Crystal record: Ba2Pb2P2O (I4/mmm)

This crystal was built from Ba2Sr2P2O (I4/mmm; itself a constructed crystal) by replacing Sr by Pb.

Structure relaxed by r2SCAN in our DFT code. Relaxed separately: PBEsol (our DFT code), the machine-learned potential MACE-MPA-0 and the hybrid HSE06 (our DFT code).

Computing times, on virtual CPUs of a shared AMD EPYC server
Method | k-points | One run
r2SCAN (our DFT code) | 7×7×7 | 57 s on 1 CPU
r2SCAN (VASP) | 7×7×7 | not given
PBEsol (our DFT code) | 7×7×7 | 35 s on 1 CPU
SCAN (VASP) | 7×7×7 | not given
HSE06 (our DFT code) | 7×7×7 | 32 s on 8 CPUs
MACE-MPA-0 | n/a | under 1 s on 1 CPU
One run is the wall time to compute the 7-atom cell from scratch, at fixed geometry with those k-points, plus any analysis of its bands, orbitals and charges, which differs between methods.

A machine-learned potential finds that this structure, once disturbed, distorts and gains at least 81 meV per atom. The formation energy's elemental references include orthorhombic P. HSE06 tends to make a metal's bands too wide and its moments too large, so a GGA is often nearer to measurement. The density of states is a broadened average over interpolated bands, and can be 20% or more from the value at the Fermi level itself.

The crystal is tetragonal (I4/mmm). Its primitive cell in extended XYZ format, in Å:
7
Lattice="0 -4.8977 0 -4.8977 0 0 2.4489 -2.4489 -8.2304" pbc="T T T"
O 0 0 0
P -2.449 -2.449 -2.17
P 0 -4.898 -6.06
Pb 0 -2.449 0
Pb -2.449 0 0
Ba -2.449 -2.449 -5.493
Ba 0 -4.898 -2.738

Property | Method and value
Formation energy (eV/atom) | r2SCAN gives −0.977, PBEsol gives −0.852, MACE-MPA-0 gives −0.853, HSE06 gives −0.841
Volume per atom (Å³) | r2SCAN gives 28.20, PBEsol gives 27.17, MACE-MPA-0 gives 28.44, HSE06 gives 28.00
Bulk modulus (GPa) | PBEsol gives 51, MACE-MPA-0 gives 51, HSE06 gives 50
Density of states at E_F (states/eV per atom) | r2SCAN gives 0.12, PBEsol gives 0.16
Shear modulus (GPa) | PBEsol gives 27, MACE-MPA-0 gives 24, HSE06 gives 29
Debye temperature from elasticity (K) | PBEsol gives 223, MACE-MPA-0 gives 210, HSE06 gives 229

It has no band gap in r2SCAN. GAM in the program VASP disagrees on the formation energy, giving −0.505 eV/atom.

At 0 K, r2SCAN finds it unstable, with imaginary vibration at the zone centre (down to 103i cm⁻¹).